Relaxed structures: amorphous SiO2/HfO2 with an oxide layer of 50% Li and 50% Te

Each slab has the added oxide between SiO2 below and HfO2 above. Learned potentials melted, quenched and relaxed it. DFT then relaxed only its middle, for up to 12 steps.

A slab (Hf24Li4O106Si24Te4), relaxed in r2SCAN:
162
Lattice="10.5 0 0 0 10.5 0 0 0 29" pbc="T T F"
O 8.34 2.939 5.266
O 9.342 5.638 5.505
O 2.795 9.296 5.696
O 0.24 7.899 5.829
O 4.373 0.968 5.854
O 0.444 3.66 5.864
Si 9.357 4.074 5.952
O 2.63 5.498 5.97
O 7.881 7.636 6.226
O 5.598 9.187 6.276
O 5.832 3.13 6.394
Si 9.432 7.019 6.373
Si 4.148 9.952 6.401
O 2.979 3.093 6.47
Si 1.805 4.212 6.595
O 5.072 6.774 6.563
Si 1.552 8.604 6.569
Si 4.413 2.364 6.702
Si 7.42 2.819 6.674
Si 6.339 7.835 6.84
Si 3.541 6.37 7.018
O 8.438 3.956 7.35
O 2.469 7.542 7.433
O 0.802 9.751 7.432
O 7.462 1.465 7.607
O 9.897 6.681 7.913
O 3.784 10.035 7.994
O 1.189 4.68 8.052
O 4.423 2.023 8.29
O 3.766 5.393 8.293
O 6.7 7.83 8.418
Si 0.62 0.262 8.671
O 9.77 1.144 8.658
O 1.883 1.278 8.672
Si 3.447 0.871 8.855
Si 0.252 5.694 8.913
Si 8.202 1.289 9.062
O 7.224 0.158 9.745
O 3.331 7.669 9.741
Si 3.875 6.131 9.779
O 9.728 4.979 9.935
O 0.936 6.874 9.856
O 1.066 9.61 9.853
Si 6.482 7.407 9.952
O 8.028 2.544 10.052
O 5.451 6.162 10.122
O 4.353 0.436 10.22
Si 1.841 8.176 10.249
O 7.933 6.971 10.523
O 5.812 8.686 10.629
Si 5.851 10.3 10.628
O 2.963 5.36 10.872
Si 8.743 5.674 11.041
O 3.032 2.791 11.509
Si 7.398 3.022 11.475
O 5.785 2.841 11.578
O 7.675 4.605 11.554
O 2.205 8.423 11.816
Si 2.721 4.316 12.063
O 6.142 0.121 12.175
O 9.656 6.165 12.298
Si 4.426 2.763 12.455
O 8.169 2.299 12.682
O 1.23 4.405 12.749
O 4.642 7.371 12.995
O 4.001 4.261 13.091
Si 3.161 8.101 13.1
O 4.36 1.627 13.549
Te 0.109 5.532 13.834
O 3.471 9.555 13.831
Te 1.661 0.541 13.949
O 2.257 7.035 13.925
Hf 5.57 0.032 14.035
Si 5.53 7.201 14.396
O 0.05 1.495 14.537
O 9.289 4.296 14.462
O 6.793 6.187 14.549
O 0.781 9.459 14.462
Hf 8.674 2.219 14.567
O 6.065 8.7 14.726
O 7.371 0.679 14.855
O 7.087 3.198 15.646
O 4.479 6.748 15.556
O 2.293 0.993 15.664
O 1.475 4.884 15.704
Te 9.964 8.757 15.811
Hf 2.549 6.567 15.878
O 5.037 0.893 15.997
Hf 7.599 5.039 16.005
O 0.758 7.531 16.283
Si 3.573 0.893 16.708
Li 0.297 1.386 16.681
O 8.874 1.758 16.837
Hf 6.906 1.274 16.888
O 8.446 7.505 17.05
O 10.355 9.907 17.243
O 9.217 4.806 17.253
O 3.485 9.955 17.438
Te 6.589 8.022 17.489
O 3.393 2.212 17.605
Hf 0.717 4.638 17.634
O 6.72 5.638 17.67
O 2.829 6.034 17.784
O 7.035 9.914 17.782
O 0.463 2.713 18.095
O 6.982 2.347 18.549
Li 5.054 5.135 18.596
O 0.231 6.29 18.709
Hf 8.98 2.582 18.858
Hf 8.723 6.271 19.035
O 6.97 7.658 19.271
O 1.571 8.453 19.289
Hf 0.061 9.742 19.282
O 1.632 0.569 19.441
Hf 2.639 2.624 19.43
Hf 3.233 9.715 19.404
O 1.714 4.431 19.454
Hf 2.171 6.522 19.57
O 9.372 0.849 19.794
Li 5.561 2.528 19.79
O 4.242 3.959 19.823
O 9.126 4.383 19.806
O 3.932 7.819 19.85
O 9.422 8.111 19.846
Li 7.434 9.43 19.827
O 4.21 0.959 19.91
O 2.847 2.628 21.509
O 8.099 2.628 21.5
O 2.849 6.127 21.511
O 8.1 6.127 21.5
O 2.847 9.629 21.511
O 8.098 9.629 21.5
O 0.126 2.625 21.7
O 5.373 2.623 21.705
O 0.127 6.125 21.698
O 5.374 6.122 21.703
O 0.125 9.623 21.701
O 5.373 9.623 21.705
Hf 4.26 0.874 21.997
Hf 9.512 0.874 21.985
Hf 4.26 4.373 21.996
Hf 9.512 4.374 21.985
Hf 4.261 7.873 21.995
Hf 9.513 7.873 21.984
Hf 1.595 2.623 23.093
Hf 6.849 2.622 23.087
Hf 1.595 6.123 23.092
Hf 6.849 6.122 23.086
Hf 1.595 9.622 23.093
Hf 6.849 9.622 23.087
O 0.449 0.873 23.513
O 2.89 0.877 23.469
O 5.703 0.873 23.518
O 8.142 0.876 23.457
O 0.448 4.375 23.514
O 2.889 4.374 23.468
O 5.702 4.373 23.518
O 8.142 4.375 23.455
O 0.448 7.872 23.515
O 2.89 7.876 23.466
O 5.702 7.872 23.518
O 8.141 7.875 23.454

A slab (Hf24Li4O106Si24Te4), relaxed in r2SCAN:
162
Lattice="10.5 0 0 0 10.5 0 0 0 29" pbc="T T F"
O 6.88 1.986 5.399
O 9.453 3.037 5.388
O 0.9 5.006 5.492
O 8.8 5.603 5.613
O 7.811 8.13 5.634
O 8.746 0.333 5.772
O 3.539 5.602 5.79
O 6.226 5.941 5.892
Si 8.409 1.913 5.975
Si 9.922 4.499 6.008
O 1.839 7.519 6.003
O 4.389 0.881 6.051
O 4.967 3.49 6.098
Si 7.684 6.596 6.235
Si 5.539 1.998 6.322
Si 2.026 5.938 6.256
O 10.185 8.838 6.321
O 2.057 10.131 6.303
Si 4.941 5.082 6.408
Si 8.664 9.329 6.382
Si 1.22 8.806 6.745
Si 3.386 0.126 7.093
O 8.416 2.32 7.546
O 10.035 4.465 7.637
O 7.998 6.759 7.85
O 3.985 9.291 7.778
O 5.978 1.661 7.867
O 1.813 5.718 7.857
O 8.048 9.364 7.902
O 4.933 5.23 8.012
O 3.024 1.074 8.336
O 1.68 3.224 8.434
O 1.264 8.725 8.367
Si 0.859 4.606 8.551
O 5.887 7.891 8.561
Si 7.259 2.281 8.661
Si 7.469 8.053 8.702
Si 4.512 8.521 9.08
Si 2.839 2.381 9.222
O 6.732 3.711 9.273
O 4.151 3.269 9.438
Si 5.263 4.419 9.352
O 3.535 7.34 9.601
O 10.193 0.014 9.75
Si 0.748 9.252 9.827
O 7.887 1.436 9.885
O 0.483 4.909 10.073
O 7.746 8.195 10.265
O 4.896 9.494 10.305
O 5.083 5.445 10.613
Si 9.129 0.802 10.717
O 2.619 1.804 10.713
O 0.098 8.053 10.701
O 2.031 9.768 10.667
Si 3.849 6.474 10.941
O 2.597 5.619 11.456
Si 2.521 0.473 11.627
O 9.828 1.926 11.647
Si 1.089 5.025 11.571
Si 7.775 8.804 11.764
O 8.483 10.253 11.761
Si 4.793 9.132 11.89
O 4.219 7.603 12.067
O 1.154 3.619 12.331
Si 10.324 7.647 12.28
O 0.141 6.04 12.389
O 6.318 9.059 12.448
O 3.834 10.35 12.402
O 8.707 7.791 12.593
O 1.52 0.966 12.786
Si 0.442 2.22 12.825
O 0.631 8.468 13.354
Te 6.977 2.093 14.281
O 0.047 2.325 14.346
Li 2.144 8.756 14.371
O 5.305 1.34 14.7
O 4.091 8.88 14.777
Li 1.875 2.466 15.196
O 6.957 3.741 15.15
Te 4.542 6.908 15.422
O 7.851 1.057 15.541
Te 0.269 6.058 15.467
Te 9.743 9.318 15.481
O 1.626 4.565 15.673
O 9.21 7.56 15.791
O 9.417 4.858 15.869
Hf 4.501 10.43 15.924
Li 10.246 3.082 15.985
O 2.715 7.03 15.982
O 1.022 8.904 15.954
O 2.931 1.095 16.193
O 4.499 5.268 16.663
O 5.371 7.766 16.831
Hf 7.755 4.34 17.004
O 9.136 10.018 17.216
O 5.98 0.016 17.332
O 8.995 2.687 17.348
Hf 2.615 4.922 17.387
O 0.694 6.401 17.399
O 1.041 2.875 17.589
O 7.128 6.044 17.619
Hf 7.716 1.133 17.669
O 6.476 2.833 17.677
Hf 2.077 8.254 17.674
O 3.664 9.483 17.778
Hf 2.297 1.366 18.121
O 1.208 10.071 18.118
O 3.472 3.322 18.224
O 3.326 6.614 18.488
Hf 5.485 6.504 18.579
O 8.991 4.685 18.907
Hf 10.171 2.951 19.075
Hf 5.117 10.011 19.138
Hf 5.147 2.856 19.191
Hf 9.973 6.401 19.21
O 9.073 8.137 19.229
Hf 10.048 9.877 19.191
O 8.991 1.1 19.278
O 3.857 1.121 19.355
O 6.371 1.111 19.625
O 5.821 4.713 19.619
O 1.059 4.836 19.612
O 1.15 7.928 19.562
O 5.954 8.204 19.584
O 0.984 1.388 19.732
Li 2.236 6.342 19.793
O 4.999 2.934 21.308
O 10.249 2.93 21.3
O 4.999 6.435 21.307
O 10.247 6.433 21.3
O 5.001 9.937 21.308
O 10.25 9.934 21.304
O 2.28 2.936 21.495
O 7.528 2.937 21.502
O 2.279 6.434 21.5
O 7.529 6.438 21.507
O 2.28 9.933 21.499
O 7.53 9.939 21.502
Hf 1.165 1.184 21.781
Hf 6.414 1.187 21.791
Hf 1.167 4.683 21.782
Hf 6.417 4.687 21.792
Hf 1.167 8.184 21.784
Hf 6.417 8.188 21.79
Hf 3.75 2.934 22.891
Hf 9.004 2.934 22.889
Hf 3.753 6.433 22.892
Hf 9.007 6.434 22.892
Hf 3.752 9.934 22.891
Hf 9.004 9.936 22.891
O 2.607 1.187 23.307
O 5.05 1.184 23.268
O 7.859 1.188 23.316
O 10.302 1.185 23.26
O 2.607 4.684 23.312
O 5.051 4.686 23.267
O 7.861 4.685 23.318
O 10.302 4.682 23.257
O 2.608 8.185 23.314
O 5.051 8.184 23.264
O 7.861 8.191 23.317
O 10.303 8.18 23.26

A slab (Hf24Li4O106Si24Te4), relaxed in r2SCAN:
162
Lattice="10.5 0 0 0 10.5 0 0 0 29" pbc="T T F"
O 8.882 0.385 5.123
O 0.942 1.291 5.216
O 3.593 0.827 5.35
O 0.524 9.231 5.345
O 6.196 0.616 5.435
O 0.556 6.672 5.577
Si 10.387 0.167 5.703
O 7.774 2.646 5.916
O 2.601 3.229 5.858
Si 7.65 1.052 5.968
Si 2.325 1.642 5.959
O 9.667 4.363 6.074
O 2.803 8.039 6.082
Si 1.197 8.036 6.198
Si 4.857 0.524 6.333
O 7.023 5.058 6.339
O 5.389 7.23 6.265
Si 0.125 5.529 6.643
Si 8.195 3.984 6.695
O 4.294 5.002 6.67
Si 5.708 5.776 6.926
Si 4.173 8.086 6.942
O 4.696 9.592 7.035
Si 2.924 4.26 7.073
O 10.269 0.291 7.313
O 1.544 5.079 7.303
O 7.701 0.554 7.52
O 2.305 1.253 7.562
O 4.858 1.587 7.591
O 9.619 6.216 7.737
O 0.794 8.129 7.795
O 8.791 8.791 8.217
Si 8.999 10.402 8.223
O 8.339 3.732 8.291
O 3.883 7.493 8.436
Si 3.509 1.893 8.469
O 3.242 3.494 8.478
O 5.988 5.991 8.514
Si 9.894 7.629 8.474
Si 4.96 6.83 9.479
O 9.098 0.528 9.695
Si 8.485 3.964 9.843
O 3.705 1.411 10.007
O 10.081 7.437 10.07
O 9.888 3.273 10.243
O 5.818 7.98 10.197
O 8.446 5.491 10.327
O 7.223 3.207 10.475
O 4.177 5.962 10.595
Te 1.116 3.884 10.859
Si 8.708 0.202 11.22
Si 9.466 6.413 11.191
O 7.516 9.626 11.232
Si 6.066 8.964 11.435
Si 4.307 1.087 11.526
O 4.869 10.045 11.518
O 0.226 5.426 11.715
O 10.064 10.076 11.837
Si 7.077 2.592 11.945
O 5.591 2 11.951
O 8.219 1.446 12.128
O 0.989 2.634 12.181
O 2.819 4.368 12.216
Si 3.861 5.611 12.162
O 8.758 7.026 12.459
O 3.235 1.353 12.66
O 6.103 8.103 12.832
O 5.227 5.146 12.866
O 3.239 6.896 12.906
O 1.654 8.835 12.861
O 7.381 3.728 13.068
Te 0.687 10.37 13.315
Li 0.275 5.213 13.632
Hf 2.444 2.91 13.866
Si 6.346 4.669 13.913
Si 2.096 7.574 13.875
Te 7.586 7.825 14.134
Li 4.695 8.557 14.279
O 0.901 6.7 14.411
O 0.585 3.49 14.47
O 10.044 9.485 14.472
O 7.025 6.02 14.559
O 3.064 4.432 14.989
O 5.787 3.682 15.052
O 2.945 8.287 15.069
O 6.326 8.829 15.256
O 2.806 1.612 15.385
O 0.003 1.217 15.893
Te 10.131 3.017 16.073
Li 10.498 6.716 16.133
O 9.095 7.96 16.537
Hf 9.816 9.792 16.491
Si 5.886 3.168 16.604
O 5.729 1.511 16.667
O 8.094 0.33 16.885
Hf 2.973 4.886 16.89
Hf 3.67 1.322 17.071
O 1.23 3.401 17.134
O 4.147 6.495 17.076
Hf 2.95 8.117 17.13
O 4.213 9.83 17.13
Hf 6.315 9.824 17.142
O 7.089 3.998 17.236
O 1.561 6.412 17.249
O 4.384 3.396 17.282
O 1.19 9.415 17.309
O 6.71 8.053 17.841
Li 5.777 6.452 18.009
O 9.485 2.633 18.092
O 9.489 5.849 18.076
Hf 8.5 7.575 18.619
O 9.343 9.556 18.611
O 2.692 1.282 18.829
Hf 8.446 0.957 18.938
Hf 8.332 4.31 18.897
O 2.534 4.514 19.025
O 2.604 8.132 19.129
O 6.682 10.318 19.123
Hf 1.007 2.678 19.158
Hf 0.901 5.971 19.18
O 7.149 6.005 19.278
Hf 0.828 9.49 19.344
O 7.213 2.591 19.379
O 0.074 0.933 19.578
O 10.494 7.691 19.653
O 10.45 4.293 19.768
O 4.547 6.223 20.349
O 4.539 2.726 20.411
O 4.486 9.713 20.476
O 7.944 8.024 20.783
O 8.04 0.806 20.929
O 7.961 4.411 20.923
Hf 3.572 4.471 20.936
Hf 3.597 0.986 20.966
O 2.066 2.702 20.965
O 2.057 6.201 20.97
Hf 3.589 7.954 20.979
O 2.037 9.791 20.985
Hf 6.474 2.709 21.248
Hf 6.474 6.212 21.248
Hf 6.474 9.71 21.251
O 5.584 0.96 21.873
O 10.059 2.7 21.905
O 5.586 4.46 21.866
O 10.058 6.205 21.907
O 5.583 7.96 21.875
O 10.058 9.704 21.916
Hf 8.996 0.958 22.621
Hf 8.998 4.458 22.608
Hf 8.996 7.958 22.617
O 2.636 0.956 22.794
Hf 1.31 2.705 22.841
O 2.639 4.46 22.793
Hf 1.311 6.207 22.843
O 2.64 7.958 22.805
Hf 1.311 9.704 22.847
O 7.782 2.708 22.968
O 7.78 6.202 22.963
O 7.779 9.704 22.974
O 0.271 0.958 23.69
O 0.271 4.453 23.681
O 0.27 7.952 23.688

A slab (Hf24Li4O106Si24Te4), relaxed in r2SCAN:
162
Lattice="10.5 0 0 0 10.5 0 0 0 29" pbc="T T F"
O 8.595 2.858 5.338
O 0.786 3.398 5.514
O 10.207 0.818 5.602
O 5.875 2.416 5.659
O 2.65 5.409 5.676
O 3.262 2.797 5.812
Si 10.053 2.413 5.94
O 3.583 8.041 5.886
O 1.741 9.798 5.878
O 4.184 0.282 6.098
Si 7.246 3.088 6.239
Si 2.167 3.931 6.217
Si 4.482 1.883 6.343
O 9.866 8.601 6.296
O 5.073 6.066 6.45
Si 0.245 10.005 6.412
O 7.181 4.684 6.521
Si 3.532 6.531 6.49
O 7.477 7.368 6.487
Si 3.209 9.513 6.473
Si 6.567 6.095 7.024
Si 8.673 8.107 7.32
O 10.048 2.59 7.55
O 7.49 2.323 7.648
O 4.572 2.184 7.932
O 2.063 4.099 7.851
O 2.935 6.519 8.01
O 0.291 10.341 8.002
O 3.147 9.309 8.076
O 8.343 9.506 8.115
Si 8.811 2.454 8.57
O 6.499 6.269 8.645
O 8.938 7.068 8.589
Si 2.335 5.307 8.922
Si 9.527 10.202 9.012
O 8.974 1.142 9.424
Si 4.117 2.568 9.423
Si 2.657 10.154 9.55
Si 7.699 6.742 9.64
O 3.423 1.07 9.713
O 9.007 3.628 9.694
O 3.449 4.071 9.695
O 1.166 0.306 10.104
O 1.58 5.998 10.092
O 5.481 2.418 10.296
O 9.289 9.42 10.43
O 6.611 10.361 10.417
O 7.129 7.946 10.5
O 8.154 5.714 10.79
O 2.793 9.049 10.776
Si 9.091 4.458 11.093
Si 7.733 9.328 11.078
Si 6.009 1.153 11.16
Si 0.943 0.779 11.657
O 0.031 4.936 11.665
Si 1.347 5.84 11.696
O 10.075 1.591 11.885
O 7.267 1.681 11.983
O 4.842 0.704 12.215
O 2.241 1.562 12.213
O 1.146 7.361 12.17
Si 2.005 8.741 12.209
O 8.608 3.678 12.431
O 0.826 9.869 12.481
Si 8.681 2.065 12.596
O 2.529 5.189 12.566
O 7.883 9.449 12.653
O 4.218 3.162 12.759
Si 3.713 1.613 12.946
Li 9.592 9.588 13.363
O 2.979 8.804 13.472
Si 3.556 4.404 13.55
Li 7.14 0.034 14.043
O 8.583 1.449 14.057
O 4.739 5.449 14.061
O 3.578 1.228 14.486
Te 6.495 5.037 14.77
O 2.872 3.852 14.887
O 0.438 2.2 15.181
O 9.572 9.646 15.337
O 1.345 7.62 15.517
Te 2.824 8.787 15.523
Hf 2.261 2.002 15.821
O 6.084 3.581 15.841
O 1.751 10.329 15.866
Hf 9.129 1.215 15.974
O 6.579 6.394 16.015
Te 0.023 4.277 16.075
Te 9.706 7.971 16.161
O 7.338 0.417 16.338
Li 3.308 4.792 16.472
O 9.019 3.231 16.573
O 1.572 3.778 17.005
O 10.182 5.568 17.539
O 8.208 8.086 17.456
O 2.806 8.788 17.642
O 10.219 0.933 17.676
O 2.501 1.409 17.747
O 5.102 1.582 17.819
O 4.819 5.047 17.777
O 0.117 8.547 17.77
Hf 6.192 3.364 17.954
O 5.568 8.617 17.976
Hf 6.484 0.037 18.133
Hf 6.551 6.757 18.153
Hf 1.435 10.251 18.167
O 7.501 4.853 18.376
Li 1.189 6.878 18.405
O 7.565 1.984 18.591
O 2.8 6.773 19.319
Hf 3.974 8.522 19.348
Hf 9.278 1.446 19.408
Hf 3.77 1.625 19.419
Hf 9.263 5.199 19.372
Hf 9.218 8.482 19.409
O 8.047 10.136 19.361
Hf 3.763 5.049 19.519
O 2.766 3.361 19.593
O 7.954 6.92 19.639
O 2.75 10.271 19.699
O 5.328 3.34 19.828
O 10.018 3.327 19.76
O 5.298 6.783 19.828
O 10.485 6.803 19.885
O 0.08 10.236 19.867
O 5.267 10.39 19.861
O 4.114 1.558 21.525
O 9.364 1.563 21.519
O 4.11 5.061 21.523
O 9.359 5.063 21.52
O 4.113 8.561 21.526
O 9.362 8.555 21.522
O 1.39 1.556 21.721
O 6.642 1.558 21.712
O 1.388 5.058 21.725
O 6.637 5.057 21.713
O 1.39 8.551 21.724
O 6.639 8.558 21.713
Hf 0.275 3.307 22.006
Hf 5.524 3.307 22.003
Hf 0.273 6.804 22.012
Hf 5.523 6.807 22.002
Hf 0.277 10.305 22.006
Hf 5.523 10.308 22.007
Hf 2.861 1.555 23.11
Hf 8.111 1.558 23.102
Hf 2.862 5.055 23.111
Hf 8.108 5.057 23.104
Hf 2.861 8.554 23.113
Hf 8.108 8.556 23.105
O 1.712 3.306 23.537
O 4.154 3.306 23.476
O 6.961 3.307 23.53
O 9.402 3.309 23.475
O 1.714 6.804 23.543
O 4.157 6.807 23.479
O 6.961 6.808 23.528
O 9.403 6.806 23.484
O 1.712 10.303 23.535
O 4.155 10.309 23.482
O 6.962 10.308 23.53
O 9.403 10.31 23.473

A slab (Hf24Li4O106Si24Te4), relaxed in r2SCAN:
162
Lattice="10.5 0 0 0 10.5 0 0 0 29" pbc="T T F"
O 2.804 2.815 5.415
O 8.186 3.61 5.396
O 4.209 0.537 5.626
O 5.684 2.677 5.562
O 0.268 4.088 5.736
O 9.304 6.249 5.653
O 7.726 0.898 5.78
O 0.856 7.983 5.838
Si 4.201 2.12 5.988
Si 7.235 2.443 6.071
Si 9.264 4.665 6.069
O 3.549 8.567 6.146
O 8.827 8.846 6.079
O 6.186 9.282 6.059
Si 1.425 3.113 6.307
Si 9.853 7.605 6.389
Si 4.667 9.713 6.447
Si 7.643 9.903 6.472
O 0.707 1.694 6.7
Si 2.077 8.446 6.821
O 1.689 9.894 7.426
O 4.124 2.274 7.594
O 8.797 4.752 7.624
O 7.365 2.613 7.693
O 1.978 3.761 7.692
Si 0.971 0.713 7.983
O 10.065 7.369 8.015
O 4.688 10.034 8.035
O 2.145 7.383 8.054
O 7.71 10.076 8.082
Li 3.243 5.738 8.313
Si 2.926 2.761 8.561
Si 7.881 3.848 8.611
O 10.11 0.345 8.746
O 4.704 6.519 8.855
O 1.993 1.491 8.991
O 6.512 4.569 8.97
Si 0.854 7.152 9.018
Si 8.694 10.306 9.325
Si 4.909 9.952 9.64
O 3.466 3.756 9.669
O 0.975 5.699 9.707
Si 5.809 5.831 9.711
O 8.735 3.533 9.946
O 7.082 6.765 10.113
O 8.755 8.876 10.075
O 4.855 1.015 10.158
O 0.87 8.271 10.195
O 6.221 9.244 10.298
O 8.068 0.866 10.356
O 3.701 9.21 10.447
Si 7.412 8.197 10.722
O 5.187 5.148 11.099
Si 3.881 4.243 11.17
Si 1.084 5.348 11.311
Si 9.05 3.717 11.53
O 0.167 4.064 11.645
Si 4.784 1.484 11.724
O 2.613 5.084 11.707
Si 0.786 8.209 11.822
Si 7.781 1.139 11.929
O 4.024 2.878 12.006
Si 3.63 9.303 12.072
O 6.303 1.735 12.194
O 0.588 6.633 12.156
O 8.875 2.287 12.306
O 8.222 4.836 12.292
O 7.823 7.926 12.277
O 3.918 0.354 12.507
O 2.139 8.816 12.47
O 10.155 9.047 12.58
O 7.829 10.315 12.811
O 4.689 8.422 12.893
Si 8.686 9.014 13.365
O 5.942 6.339 13.748
Hf 7.904 6.037 13.883
O 2.252 4.517 14.517
Te 4.539 7.284 14.499
O 8.559 7.842 14.519
Te 0.494 3.839 14.563
O 9.972 5.363 14.563
O 9.29 10.139 14.701
Te 0.652 10.339 14.914
O 7.566 5.454 15.746
O 5.379 8.454 15.68
O 0.456 1.334 15.995
O 4.665 5.344 15.95
O 0.918 9.053 16.224
Li 8.159 0.021 16.277
Li 8.695 7.161 16.299
O 0.892 3.705 16.454
Hf 3.03 4.391 16.453
O 3.813 2.791 17.166
Hf 6.256 5.529 17.234
O 7.216 7.422 17.463
O 6.731 0.2 17.572
O 4.215 10.388 17.743
O 9.361 0.085 17.767
O 6.384 3.508 17.809
O 9.192 3.504 17.833
Hf 5.649 8.82 17.843
O 2.325 5.674 17.86
O 4.787 6.983 17.93
O 9.748 7.332 17.883
Hf 0.091 1.851 18.006
Hf 5.303 1.736 18.103
Te 0.159 4.91 18.16
Hf 0.268 9.018 18.198
O 1.324 0.444 18.658
O 1.133 3.437 18.915
O 1.937 8.441 19.071
O 7.157 5.465 19.177
Hf 3.356 6.828 19.282
Hf 8.235 7.217 19.277
Hf 8.022 0.131 19.361
Hf 7.836 3.533 19.377
Hf 3.074 10.304 19.383
O 6.98 8.866 19.465
O 6.811 1.774 19.613
Li 3.051 3.53 19.648
O 4.106 1.616 19.733
O 9.413 1.77 19.757
O 9.603 5.278 19.805
O 4.363 8.725 19.777
O 4.159 5.18 19.897
O 9.522 8.926 19.853
O 3.048 0.013 21.479
O 8.299 0.006 21.479
O 3.045 3.501 21.475
O 8.296 3.509 21.478
O 3.05 7.007 21.474
O 8.298 7.006 21.48
O 0.325 0.006 21.677
O 5.578 0.007 21.67
O 0.323 3.507 21.675
O 5.574 3.505 21.672
O 0.326 7.005 21.669
O 5.576 7.007 21.676
Hf 4.459 1.755 21.963
Hf 9.711 1.756 21.963
Hf 4.463 5.256 21.958
Hf 9.71 5.256 21.963
Hf 4.464 8.758 21.96
Hf 9.712 8.755 21.963
Hf 1.798 0.006 23.064
Hf 7.047 0.006 23.062
Hf 1.797 3.505 23.062
Hf 7.044 3.505 23.063
Hf 1.798 7.004 23.058
Hf 7.048 7.005 23.066
O 3.09 1.757 23.438
O 8.339 1.758 23.434
O 3.092 5.255 23.428
O 8.341 5.258 23.438
O 3.092 8.758 23.43
O 8.342 8.756 23.436
O 0.649 1.757 23.49
O 5.898 1.755 23.489
O 0.651 5.258 23.488
O 5.899 5.256 23.487
O 0.651 8.753 23.489
O 5.901 8.759 23.491

A slab (Hf24Li4O106Si24Te4), relaxed in r2SCAN:
162
Lattice="10.5 0 0 0 10.5 0 0 0 29" pbc="T T F"
O 7.322 1.73 5.435
O 6.641 9.567 5.515
O 9.236 10.458 5.544
O 7.495 7.1 5.701
O 0.609 8.67 5.66
O 7.77 4.581 5.753
O 1.306 0.767 5.903
Si 7.697 0.242 5.987
O 10.034 6.24 5.966
O 4.83 7.526 6.102
O 2.22 6.694 6.16
Si 6.352 8.117 6.247
Si 0.179 10.134 6.198
Si 7.357 3.101 6.341
Si 8.454 5.959 6.343
O 3.028 2.708 6.374
O 4.219 4.967 6.463
Si 0.727 7.261 6.46
Si 3.73 6.478 6.727
O 5.844 3.1 6.959
Si 1.938 1.7 7.075
Si 4.263 3.494 7.13
O 8.655 2.882 7.27
O 7.672 0.173 7.621
O 6.643 8.289 7.83
O 0.143 10.117 7.828
O 0.671 2.4 7.876
O 8.443 6.073 7.976
O 0.541 7.594 8.061
O 2.887 0.908 8.162
O 3.634 6.554 8.325
Si 9.725 2.888 8.457
Si 7.491 9.409 8.63
O 3.903 3.24 8.722
Si 0.024 8.908 8.909
O 10.012 4.357 9.092
O 8.92 8.776 9.123
Si 8.653 5.21 9.332
Si 3.332 1.88 9.446
O 7.545 4.016 9.641
O 9.156 1.948 9.687
Si 3.621 6.963 9.932
O 6.695 9.779 9.938
Li 0.714 1.046 10.135
O 4.603 1.234 10.185
O 0.759 9.531 10.207
O 4.812 7.988 10.315
O 2.136 2.209 10.433
O 2.214 7.538 10.534
Si 8.034 2.778 10.64
O 3.825 5.563 10.749
O 8.989 5.884 10.777
Li 2.243 4.105 10.875
Si 6.032 8.792 11.068
O 6.917 1.804 11.244
Si 5.466 1.111 11.516
Si 1.478 8.68 11.476
O 8.97 3.406 11.793
O 0.824 4.643 11.851
Si 9.783 4.853 11.859
O 7.03 7.892 11.873
O 5.438 10.046 11.964
O 6.106 4.875 12.067
Li 7.36 6.133 12.065
Si 4.618 5.302 12.172
O 0.058 8.118 12.195
O 2.373 9.523 12.428
O 3.698 4.097 12.828
O 4.795 1.734 12.866
O 4.285 6.604 13.171
O 9.225 5.438 13.285
Li 4.007 9.734 13.259
Te 9.193 8.21 13.539
O 8.347 9.984 13.541
Te 1.098 2.442 13.58
Si 4.217 2.923 13.801
O 0.565 0.939 14.502
O 2.797 2.442 14.521
O 5.489 9.543 14.573
O 0.097 3.615 14.685
O 7.879 3.627 14.69
Si 9.226 4.558 14.68
Te 6.962 0.071 14.831
O 10.321 8.648 14.93
O 5.304 3.224 14.954
O 6.221 5.71 14.988
Te 4.681 6.827 15.041
Si 6.549 4.156 15.481
O 3.544 5.511 15.746
O 9.125 5.594 15.857
Hf 0.918 10.065 15.948
O 2.499 8.944 16.213
O 7.598 9.597 16.274
O 6.854 4.192 17.068
O 1.638 0.887 17.326
O 10.052 10.04 17.417
O 4.664 7.135 17.59
O 4.484 3.44 17.705
O 7.34 7.073 17.679
O 9.592 3.652 17.777
Hf 3.451 5.257 17.798
Hf 8.648 5.385 17.837
O 9.847 7.179 17.779
O 4.253 0.113 17.895
Hf 8.503 8.734 17.877
Hf 3.321 8.689 18.019
O 2.018 3.87 18.136
Hf 3.123 1.96 18.218
O 2.224 6.75 18.375
O 6.874 1.748 18.84
Hf 6.016 3.525 19.073
Hf 0.483 0.246 19.178
Hf 0.342 3.444 19.226
Hf 5.987 7.046 19.188
O 1.748 9.091 19.204
O 7.007 9.08 19.17
Hf 5.762 0.191 19.277
Hf 0.57 7.309 19.305
O 7.165 5.22 19.394
O 4.566 5.375 19.562
O 1.78 1.799 19.655
O 9.74 1.763 19.73
O 10.073 5.4 19.657
O 4.558 8.725 19.716
O 9.718 8.927 19.706
O 4.505 1.906 19.767
O 0.456 0.101 21.366
O 5.705 0.102 21.355
O 0.455 3.599 21.362
O 5.703 3.604 21.355
O 0.456 7.105 21.361
O 5.704 7.101 21.353
O 3.177 0.105 21.548
O 3.174 3.602 21.547
O 8.427 7.105 21.55
O 8.43 0.102 21.555
O 8.429 3.603 21.555
O 3.178 7.103 21.555
Hf 4.294 1.854 21.834
Hf 9.546 1.853 21.847
Hf 4.291 5.352 21.837
Hf 9.541 5.356 21.84
Hf 4.294 8.854 21.835
Hf 9.546 8.853 21.846
Hf 1.712 0.102 22.947
Hf 6.958 0.101 22.941
Hf 1.707 3.601 22.945
Hf 6.955 3.602 22.942
Hf 1.707 7.102 22.946
Hf 6.955 7.102 22.94
O 0.413 1.854 23.323
O 5.662 1.855 23.308
O 0.41 5.357 23.313
O 5.657 5.353 23.312
O 0.416 8.851 23.321
O 5.662 8.854 23.309
O 2.857 1.853 23.364
O 8.102 1.852 23.368
O 2.852 5.348 23.366
O 8.1 5.355 23.364
O 2.858 8.856 23.364
O 8.104 8.85 23.368
